Relaxed surfaces of Y7C3F6N3Th2 (P3m1)

Miller indices refer to the conventional cell with roughly a = 3.6 Å, c = 27.9 Å. A slab's termination, or an adsorbate's site, needn't be the most stable one. Unless it was free, the lattice is the bulk crystal's, which may come from another functional.

A (01-15) slab (12 C, 24 F, 12 N, 8 Th and 28 Y atoms), relaxed in r2SCAN with the first 36 atoms held:
84
Lattice="3.6328 0 0 -1.8164 32.0836 0 0 0 26.2432" pbc="T T F"
Y 1.816 7.125 11.316
N 1.816 15.716 11.296
F 0 30.62 11.335
Y 0 17.62 11.428
C 0 8.833 11.558
Y 0 0.032 11.697
N 1.816 19.221 11.731
Y 1.816 10.515 11.816
Th 0 21.167 11.84
C 1.816 1.725 11.948
C 1.816 23.023 11.999
Y 0 3.425 12.195
F 0 12.037 12.163
Th 0 24.85 12.174
N 1.816 26.912 12.218
F 1.816 4.907 12.564
Y 0 28.417 12.574
F 1.816 29.889 12.949
F 0 14.304 13.294
F 1.816 7.195 13.683
Y 1.816 15.749 13.684
N 0 17.259 14.038
F 0 0.079 14.077
Y 0 8.667 14.058
Y 1.816 19.163 14.17
C 1.816 10.376 14.3
Y 1.816 1.574 14.439
N 0 20.764 14.473
Y 0 12.057 14.558
Th 1.816 22.71 14.582
C 0 3.267 14.69
C 0 24.565 14.741
Y 1.816 4.967 14.937
F 1.816 13.579 14.905
Th 1.816 26.393 14.916
N 0 28.454 14.96
F 0 11.662 7.407
F 1.816 4.162 8.023
Y 1.816 12.76 8.302
F 1.816 29.093 8.442
Y 0 5.543 8.665
N 0 14.239 8.731
C 1.816 7.207 8.944
Y 1.816 16.147 8.943
Y 0 8.87 9.072
N 0 17.692 9.064
Y 0 30.544 9.057
F 1.816 10.52 9.207
Th 1.816 19.59 9.221
C 0 0.099 9.317
C 0 21.474 9.294
Y 1.816 1.813 9.432
Th 1.816 23.232 9.443
N 0 25.34 9.737
F 0 3.329 9.758
Y 1.816 26.835 9.876
F 0 28.378 10.189
F 1.816 12.696 10.532
F 0 5.575 10.918
Y 0 14.188 11.005
F 0 6.516 15.336
Y 1.816 29.925 15.286
F 0 31.464 15.676
F 1.816 15.774 16.046
Y 0 17.298 16.394
F 0 8.769 16.483
N 1.816 18.768 16.55
Y 1.816 10.271 16.816
Y 0 20.642 16.762
F 1.816 1.619 16.88
C 0 12 16.932
N 1.816 22.291 16.966
Y 0 3.185 17.197
Y 1.816 13.625 17.193
C 1.816 4.878 17.316
Th 0 24.299 17.297
C 1.816 26.098 17.499
Th 0 27.912 17.495
Y 0 6.53 17.592
N 1.816 30.081 17.61
F 0 15.107 17.795
Y 0 31.516 17.903
F 1.816 7.939 18.213
F 0 0.777 18.637

A (01-15) slab (12 C, 24 F, 12 N, 8 Th and 28 Y atoms), relaxed in r2SCAN with the first 35 atoms held:
84
Lattice="3.6328 0 0 -1.8164 32.0836 0 0 0 26.2126" pbc="T T F"
F 1.816 1.025 11.286
Y 1.816 9.579 11.287
N 0 11.088 11.641
Y 0 2.497 11.661
F 1.816 25.992 11.68
Y 1.816 12.993 11.773
C 1.816 4.206 11.903
Y 0 27.488 12.041
N 0 14.594 12.076
Y 0 5.887 12.16
Th 1.816 16.54 12.184
C 0 18.395 12.344
C 1.816 29.181 12.292
F 1.816 7.409 12.508
Th 1.816 20.223 12.519
Y 0 30.881 12.539
N 0 22.284 12.562
F 0 0.279 12.909
Y 1.816 23.79 12.919
F 0 25.261 13.294
F 1.816 9.676 13.639
F 0 2.568 14.028
Y 0 11.122 14.029
Y 1.816 4.04 14.403
N 1.816 12.631 14.383
F 0 27.535 14.422
Y 0 14.535 14.515
C 0 5.748 14.645
N 1.816 16.136 14.818
Y 1.816 29.03 14.783
Y 1.816 7.43 14.902
Th 0 18.082 14.926
C 0 30.723 15.034
C 1.816 19.937 15.086
F 0 8.952 15.25
F 1.816 7.044 7.729
F 0 20.738 8.232
F 1.816 31.626 8.374
Y 0 8.147 8.612
F 0 24.533 8.763
Y 1.816 0.92 9.016
N 1.816 9.628 9.031
C 0 2.584 9.289
Y 0 11.559 9.271
Y 1.816 4.247 9.413
N 1.816 13.109 9.382
Y 1.816 25.906 9.397
F 0 5.892 9.535
Th 0 14.973 9.574
Th 0 18.709 9.621
C 1.816 16.915 9.665
C 0 27.574 9.669
Y 1.816 29.267 9.774
Y 0 22.087 10.016
F 0 30.826 10.127
N 1.816 20.583 10.271
F 1.816 23.662 10.464
F 0 8.077 10.842
Y 0 0.365 15.254
Th 0 21.788 15.257
N 1.816 23.805 15.335
Y 0 25.295 15.64
F 1.816 1.908 15.654
F 1.816 26.826 16.012
F 0 11.15 16.393
Y 1.816 12.671 16.735
F 1.816 4.152 16.808
N 0 14.149 16.897
Y 1.816 16.007 17.11
Y 0 5.647 17.171
C 1.816 7.373 17.278
N 0 17.669 17.307
F 1.816 29.024 17.338
Y 0 9 17.538
Y 0 30.723 17.544
C 0 0.315 17.631
Th 1.816 19.669 17.662
Y 1.816 1.954 17.917
C 0 21.45 17.856
Th 1.816 23.26 17.862
N 0 25.486 17.964
F 1.816 10.477 18.137
Y 1.816 26.819 18.274
F 0 3.387 18.532
